Relaxed structures from a DFT study of O on N's site next to a vacancy of N in Si3N4 (P63/m)

They can include metastable forms, forms that only their symmetry keeps from distorting, and reference structures, such as a clean host or a free molecule. Many lattices were held, and may come from another functional. Learned potentials proposed many of the starting structures, and made any amorphous part.

A supercell with the defect (46 N, 1 O and 36 Si atoms, charge -1, net moment 1 μB), relaxed in r2SCAN:
83
Lattice="3.8027 -6.5865 -5.8122 3.8027 6.5865 -5.8122 7.6055 0 5.8122" pbc="T T T"
N 6.244 -1.959 -9.45
N 10.019 -0.208 -9.467
N 6.537 2.18 -9.441
Si 5.393 -1.51 -7.996
Si 10.044 -1.152 -8.003
Si 7.391 2.64 -7.97
N 10.037 -0.202 -6.565
Si 9.679 1.544 -6.616
Si 7.82 -2.66 -6.54
N 6.229 -1.965 -6.541
Si 5.237 1.159 -6.524
N 6.69 2.071 -6.505
N 5.161 -4.629 -5.131
Si 3.565 -3.933 -5.079
N 3.795 -2.217 -5.071
N 8.624 -2.154 -5.086
N 11.411 -2.183 -5.089
Si 5.383 -1.525 -5.084
Si 13 -1.504 -5.087
Si 10.029 -1.118 -5.087
N 5.192 0.189 -5.081
N 12.786 0.218 -5.088
Si 7.949 1.84 -5.085
N 4.854 4.411 -5.089
O 7.651 4.582 -5.099
Si 6.24 5.438 -5.097
Si 6.026 -5.07 -3.7
N 7.612 -4.376 -3.664
N 6.689 2.079 -3.664
N 10.395 -4.392 -3.631
Si 7.813 -2.656 -3.634
N 6.221 -1.967 -3.628
N 2.388 -0.216 -3.625
N 10.027 -0.207 -3.607
Si 5.237 1.162 -3.641
Si 12.725 1.165 -3.627
Si 9.679 1.54 -3.559
N 3.827 2.194 -3.624
N 11.33 2.197 -3.636
Si 4.031 3.911 -3.638
N 5.168 -4.613 -2.327
Si 11.191 -3.914 -2.171
N 3.786 -2.213 -2.153
N 8.614 -2.169 -2.169
N 11.412 -2.204 -2.165
Si 5.369 -1.52 -2.177
Si 2.414 -1.173 -2.182
Si 10.032 -1.153 -2.168
N 5.191 0.205 -2.175
N 12.785 0.206 -2.18
Si 7.417 2.656 -2.212
N 4.828 4.419 -2.185
N 7.611 4.385 -2.219
Si 9.19 5.077 -2.18
N 8.991 1.979 -2.033
Si 8.924 -5.418 -0.729
N 7.533 -4.384 -0.737
N 10.354 -4.412 -0.729
Si 7.788 -2.68 -0.725
N 6.208 -1.956 -0.719
N 2.389 -0.209 -0.74
N 10.007 -0.219 -0.7
Si 5.195 1.18 -0.74
Si 2.211 1.517 -0.746
Si 9.851 1.51 -0.66
N 3.799 2.206 -0.734
N 6.583 2.208 -0.734
N 11.442 2.192 -0.698
Si 11.63 3.906 -0.722
N 10.046 4.636 -0.725
N 8.605 -2.184 0.728
Si 5.403 -1.465 0.724
Si 10.02 -1.174 0.738
N 5.255 0.251 0.72
Si 7.404 2.687 0.72
N 8.993 1.975 0.77
Si 7.786 -2.689 2.176
N 6.216 -1.943 2.171
Si 5.193 1.179 2.176
Si 9.835 1.515 2.199
N 8.612 -2.187 3.625
N 5.198 0.219 3.625
N 8.977 1.967 3.631

A supercell with the defect (46 N, 1 O and 36 Si atoms, charge -1, net moment 1 μB), relaxed in HSE06:
83
Lattice="3.8027 -6.5865 -5.8122 3.8027 6.5865 -5.8122 7.6055 0 5.8122" pbc="T T T"
N 6.242 -1.961 -9.451
N 10.019 -0.207 -9.468
N 6.536 2.18 -9.441
Si 5.392 -1.512 -7.996
Si 10.045 -1.151 -8.003
Si 7.389 2.64 -7.969
N 10.035 -0.201 -6.567
Si 9.678 1.545 -6.618
Si 7.821 -2.661 -6.54
N 6.228 -1.966 -6.542
Si 5.238 1.158 -6.522
N 6.693 2.068 -6.502
N 5.16 -4.628 -5.131
Si 3.563 -3.932 -5.079
N 3.794 -2.217 -5.071
N 8.624 -2.155 -5.086
N 11.409 -2.181 -5.09
Si 5.383 -1.527 -5.085
Si 12.998 -1.505 -5.088
Si 10.027 -1.116 -5.088
N 5.194 0.188 -5.08
N 12.786 0.218 -5.086
Si 7.942 1.836 -5.086
N 4.853 4.415 -5.088
O 7.652 4.585 -5.096
Si 6.242 5.44 -5.098
Si 6.026 -5.068 -3.701
N 7.612 -4.376 -3.665
N 6.693 2.074 -3.666
N 10.395 -4.393 -3.633
Si 7.814 -2.657 -3.633
N 6.221 -1.968 -3.628
N 2.388 -0.215 -3.627
N 10.024 -0.205 -3.609
Si 5.238 1.16 -3.64
Si 12.724 1.165 -3.626
Si 9.679 1.542 -3.558
N 3.829 2.194 -3.623
N 11.329 2.197 -3.634
Si 4.031 3.911 -3.638
N 5.167 -4.615 -2.327
Si 11.19 -3.913 -2.172
N 3.785 -2.214 -2.153
N 8.614 -2.17 -2.169
N 11.411 -2.203 -2.165
Si 5.369 -1.522 -2.177
Si 2.415 -1.171 -2.183
Si 10.033 -1.152 -2.169
N 5.192 0.203 -2.174
N 12.786 0.205 -2.178
Si 7.417 2.656 -2.214
N 4.828 4.419 -2.184
N 7.611 4.385 -2.221
Si 9.19 5.076 -2.18
N 8.992 1.981 -2.033
Si 8.922 -5.419 -0.728
N 7.531 -4.385 -0.736
N 10.352 -4.411 -0.73
Si 7.788 -2.681 -0.725
N 6.208 -1.957 -0.72
N 2.391 -0.208 -0.741
N 10.006 -0.218 -0.701
Si 5.194 1.18 -0.74
Si 2.211 1.519 -0.746
Si 9.851 1.512 -0.659
N 3.799 2.206 -0.734
N 6.583 2.207 -0.736
N 11.444 2.193 -0.696
Si 11.63 3.907 -0.72
N 10.045 4.635 -0.726
N 8.606 -2.184 0.729
Si 5.403 -1.464 0.724
Si 10.021 -1.173 0.737
N 5.255 0.252 0.721
Si 7.402 2.688 0.719
N 8.993 1.978 0.77
Si 7.787 -2.689 2.177
N 6.216 -1.944 2.17
Si 5.192 1.179 2.176
Si 9.836 1.518 2.199
N 8.612 -2.185 3.627
N 5.198 0.219 3.626
N 8.977 1.968 3.631

A supercell with the defect (46 N, 1 O and 36 Si atoms, charge -1, net moment 1 μB), relaxed in PBEsol:
83
Lattice="3.8027 -6.5865 -5.8122 3.8027 6.5865 -5.8122 7.6055 0 5.8122" pbc="T T T"
N 10.032 -0.2 -9.468
N 6.251 -1.97 -9.45
N 6.518 2.18 -9.438
Si 5.398 -1.525 -7.996
Si 10.054 -1.137 -7.999
Si 7.376 2.642 -7.969
N 10.039 -0.181 -6.563
Si 9.664 1.568 -6.605
Si 7.836 -2.664 -6.54
N 6.237 -1.977 -6.542
Si 5.232 1.148 -6.522
N 6.683 2.074 -6.494
N 5.147 -4.623 -5.132
Si 3.546 -3.933 -5.077
N 3.795 -2.218 -5.07
N 8.637 -2.15 -5.087
N 11.407 -2.181 -5.09
Si 5.39 -1.541 -5.085
Si 13.003 -1.519 -5.086
Si 10.035 -1.1 -5.087
N 5.19 0.176 -5.081
N 12.781 0.205 -5.086
Si 7.934 1.901 -5.086
N 4.865 4.414 -5.089
O 7.649 4.538 -5.098
Si 6.254 5.44 -5.097
Si 6.021 -5.059 -3.703
N 7.612 -4.378 -3.666
N 6.681 2.082 -3.675
N 10.38 -4.399 -3.633
Si 7.831 -2.66 -3.634
N 6.232 -1.979 -3.629
N 2.393 -0.202 -3.626
N 10.028 -0.186 -3.609
Si 5.231 1.152 -3.643
Si 12.71 1.153 -3.626
Si 9.663 1.564 -3.57
N 3.829 2.194 -3.623
N 11.324 2.197 -3.638
Si 4.046 3.91 -3.638
N 5.157 -4.607 -2.328
Si 11.173 -3.914 -2.171
N 3.788 -2.214 -2.153
N 8.629 -2.167 -2.17
N 11.41 -2.204 -2.166
Si 5.378 -1.535 -2.18
Si 2.426 -1.16 -2.183
Si 10.042 -1.138 -2.17
N 5.19 0.192 -2.179
N 12.782 0.194 -2.177
Si 7.402 2.658 -2.213
N 4.842 4.423 -2.184
N 7.61 4.385 -2.217
Si 9.197 5.061 -2.177
N 8.983 1.992 -2.033
Si 8.908 -5.431 -0.728
N 7.528 -4.384 -0.736
N 10.335 -4.414 -0.729
Si 7.806 -2.683 -0.726
N 6.219 -1.966 -0.722
N 2.402 -0.201 -0.737
N 10.012 -0.206 -0.701
Si 5.184 1.163 -0.74
Si 2.205 1.528 -0.745
Si 9.847 1.525 -0.659
N 3.798 2.204 -0.734
N 6.568 2.203 -0.736
N 11.445 2.192 -0.699
Si 11.645 3.905 -0.721
N 10.056 4.626 -0.723
N 8.62 -2.18 0.728
Si 5.406 -1.493 0.724
Si 10.031 -1.161 0.738
N 5.242 0.228 0.719
Si 7.387 2.689 0.719
N 8.985 1.99 0.77
Si 7.804 -2.692 2.176
N 6.227 -1.953 2.173
Si 5.182 1.161 2.176
Si 9.831 1.531 2.199
N 8.626 -2.183 3.625
N 5.193 0.204 3.627
N 8.965 1.974 3.632

A supercell with the defect (46 N, 1 O and 36 Si atoms, charge -1, net moment 1 μB), relaxed in RPBE:
83
Lattice="3.8027 -6.5865 -5.8122 3.8027 6.5865 -5.8122 7.6055 0 5.8122" pbc="T T T"
N 10.029 -0.202 -9.468
N 6.253 -1.965 -9.45
N 6.522 2.179 -9.437
Si 5.399 -1.522 -7.996
Si 10.052 -1.138 -7.998
Si 7.378 2.64 -7.968
N 10.038 -0.182 -6.562
Si 9.664 1.566 -6.602
Si 7.834 -2.663 -6.54
N 6.238 -1.973 -6.542
Si 5.235 1.151 -6.523
N 6.683 2.077 -6.493
N 5.146 -4.63 -5.13
Si 3.548 -3.934 -5.077
N 3.795 -2.217 -5.071
N 11.408 -2.18 -5.09
N 8.634 -2.148 -5.087
Si 5.39 -1.537 -5.085
Si 13.004 -1.515 -5.086
Si 10.033 -1.101 -5.087
N 5.191 0.179 -5.081
N 12.787 0.208 -5.086
Si 7.935 1.861 -5.086
N 4.864 4.415 -5.089
O 7.65 4.532 -5.098
Si 6.254 5.437 -5.097
Si 6.021 -5.063 -3.701
N 7.613 -4.378 -3.665
N 6.681 2.085 -3.675
N 10.384 -4.4 -3.634
Si 7.828 -2.659 -3.634
N 6.231 -1.975 -3.629
N 2.389 -0.203 -3.626
N 10.026 -0.187 -3.61
Si 5.234 1.154 -3.642
Si 12.713 1.155 -3.626
Si 9.664 1.563 -3.573
N 3.829 2.194 -3.622
N 11.325 2.198 -3.641
Si 4.044 3.912 -3.638
N 5.158 -4.611 -2.326
Si 11.176 -3.914 -2.171
N 3.788 -2.214 -2.154
N 8.624 -2.163 -2.17
N 11.411 -2.203 -2.167
Si 5.378 -1.533 -2.18
Si 2.424 -1.162 -2.183
Si 10.039 -1.138 -2.171
N 5.194 0.193 -2.179
N 12.786 0.197 -2.177
Si 7.403 2.657 -2.215
N 4.838 4.426 -2.184
N 7.61 4.385 -2.216
Si 9.197 5.063 -2.177
N 8.984 1.99 -2.035
Si 8.912 -5.429 -0.728
N 7.529 -4.384 -0.735
N 10.339 -4.415 -0.729
Si 7.803 -2.682 -0.725
N 6.218 -1.965 -0.722
N 2.399 -0.204 -0.737
N 10.007 -0.207 -0.702
Si 5.187 1.165 -0.74
Si 2.205 1.525 -0.745
Si 9.847 1.523 -0.661
N 3.798 2.204 -0.733
N 6.571 2.201 -0.736
N 11.445 2.193 -0.7
Si 11.643 3.907 -0.721
N 10.057 4.631 -0.723
N 8.615 -2.176 0.728
Si 5.406 -1.49 0.724
Si 10.028 -1.161 0.737
N 5.248 0.229 0.719
Si 7.389 2.688 0.719
N 8.984 1.985 0.769
Si 7.801 -2.69 2.176
N 6.226 -1.952 2.173
Si 5.185 1.162 2.175
Si 9.83 1.528 2.199
N 8.622 -2.18 3.625
N 5.199 0.206 3.627
N 8.965 1.969 3.632
